Relaxed structures: R-3c FeBO3(0001) on P-3m1 HfS2(0001)

4 cells of FeBO3(0001) on 7 of HfS2(0001), with [11-20] along [5-4-10]; the film is strained by +4.1% and +4.1% in the plane and −2.1% along its normal. The learned potential PET-MAD placed the film on the substrate, for up to three pairs of terminations. DFT then relaxed up to 6 Å on each side of the interface, with the rest of the substrate held and the rest of the film rigid, and the same atoms of each slab alone.

The strained slab of R-3c FeBO3(0001) alone (32 B, 32 Fe and 96 O atoms), relaxed in r2SCAN+rVV10:
160
Lattice="-1.8149 9.4306 0 -7.2596 -6.287 0 0 0 32" pbc="T T F"
B -3.341 -2.675 6.731
O -3.079 1.346 6.725
B -4.248 2.041 6.731
O -3.987 6.061 6.726
O -4.601 -3.304 6.781
O -3.311 -1.32 6.757
O -5.509 1.415 6.782
O -4.22 3.396 6.757
Fe -2.566 -0.037 7.812
Fe -3.475 4.678 7.813
Fe -5.742 -3.303 8.166
Fe -6.651 1.413 8.167
O -7.578 -2.944 8.797
O -8.488 1.772 8.796
O -1.08 1.048 8.851
B -1.373 2.413 8.89
O -1.991 5.764 8.851
B -2.283 7.129 8.889
O -6.358 -0.343 8.977
O -7.266 4.372 8.978
B -5.02 -0.688 9.096
O -4.045 0.277 9.114
O -2.661 2.867 9.054
B -5.928 4.026 9.097
O -4.954 4.992 9.116
O -3.571 7.582 9.053
O -4.683 -2.025 9.164
O -5.591 2.689 9.165
Fe -6.903 -5.97 10.117
Fe -7.811 -1.254 10.116
Fe -4.003 1.974 10.217
Fe -4.912 6.689 10.217
O -7 -4.245 11.273
B -5.934 -3.338 11.34
O -6.209 -1.973 11.32
O -0.953 -0.638 11.32
O -7.907 0.469 11.274
O -2.513 1.189 11.345
B -6.841 1.376 11.34
O -7.114 2.741 11.32
O -1.861 4.077 11.32
O -3.422 5.904 11.346
O -4.627 -3.803 11.355
O -3.316 -1.08 11.372
B -2.266 -0.177 11.352
O -5.533 0.913 11.355
O -4.223 3.635 11.372
B -3.174 4.538 11.352
Fe -5.009 -0.712 12.482
Fe -1.379 2.432 12.482
Fe -5.916 4.003 12.482
Fe -2.287 7.147 12.482
O -7.458 -2.612 13.647
O -3.828 0.532 13.647
O -8.365 2.103 13.647
O -4.735 5.247 13.647
O -4.528 -2.352 13.654
B -7.734 -1.233 13.659
O -6.67 -0.315 13.658
O -0.898 0.792 13.654
B -4.104 1.91 13.659
O -5.435 2.363 13.654
O -3.041 2.829 13.658
B -8.641 3.482 13.659
O -7.578 4.401 13.658
O -1.806 5.507 13.654
B -5.011 6.625 13.659
O -3.948 7.544 13.658
Fe -5.918 -3.331 14.828
Fe -2.288 -0.187 14.828
Fe -6.825 1.384 14.828
Fe -3.196 4.528 14.828
O -7.307 -4.31 16
O -6.07 -1.632 15.996
O -3.678 -1.167 16
B -5.008 -0.712 16.003
O -8.215 0.405 16
O -5.284 0.667 16.004
O -2.441 1.512 15.996
B -1.378 2.432 16.003
O -6.978 3.084 15.996
O -4.585 3.548 16
O -1.654 3.81 16.004
B -5.915 4.004 16.003
O -6.191 5.382 16.004
O -3.348 6.227 15.996
B -2.286 7.147 16.003
O -2.561 8.526 16.004
Fe -7.731 -1.236 17.173
Fe -4.102 1.908 17.173
Fe -8.639 3.479 17.173
Fe -5.009 6.623 17.173
O -5.643 -4.708 18.338
B -5.919 -3.329 18.35
O -7.25 -2.876 18.345
O -4.855 -2.41 18.348
O -2.013 -1.564 18.338
B -2.289 -0.186 18.35
O -6.55 0.008 18.338
O -3.62 0.268 18.345
O -1.226 0.733 18.348
B -6.826 1.386 18.35
O -8.158 1.84 18.345
O -5.763 2.305 18.348
O -2.92 3.151 18.338
B -3.196 4.53 18.35
O -4.528 4.983 18.345
O -2.133 5.449 18.348
Fe -5.011 -0.711 19.519
Fe -1.381 2.432 19.519
Fe -5.918 4.004 19.519
Fe -2.288 7.147 19.519
O -7.037 -4.586 20.649
O -3.499 -1.442 20.636
B -7.703 -1.248 20.63
O -7.944 0.13 20.649
O -2.822 1.447 20.609
B -4.134 1.909 20.631
O -4.406 3.273 20.636
B -8.61 3.468 20.63
O -1.496 4.126 20.623
O -3.73 6.163 20.609
B -5.042 6.624 20.631
O -2.403 8.841 20.623
O -6.37 -1.691 20.714
O -5.189 0.994 20.669
O -7.277 3.025 20.714
O -6.096 5.709 20.669
Fe -2.416 -0.164 21.736
Fe -3.323 4.551 21.736
Fe -5.847 -3.349 21.845
Fe -6.754 1.367 21.845
O -1.189 1.095 22.729
O -2.096 5.81 22.729
B -1.383 2.455 22.834
O -2.646 3.01 22.807
B -2.29 7.171 22.834
O -3.553 7.725 22.807
O -4.014 0.122 22.852
O -4.921 4.838 22.852
O -7.513 -3.014 22.967
O -8.421 1.701 22.967
B -5.004 -0.778 23.08
B -5.912 3.937 23.08
O -4.746 -2.163 23.176
O -6.365 -0.319 23.166
O -5.654 2.552 23.176
O -7.272 4.396 23.166
Fe -7.019 -6.01 23.734
Fe -7.926 -1.295 23.734
Fe -2.955 -2.431 24.166
Fe -3.862 2.284 24.166
O -0.778 -0.144 25.136
B -2.18 0.062 25.148
O -2.638 1.339 25.073
O -1.685 4.571 25.136
B -3.087 4.777 25.148
O -3.545 6.054 25.073
O -3.073 -0.965 25.22
O -3.981 3.751 25.22
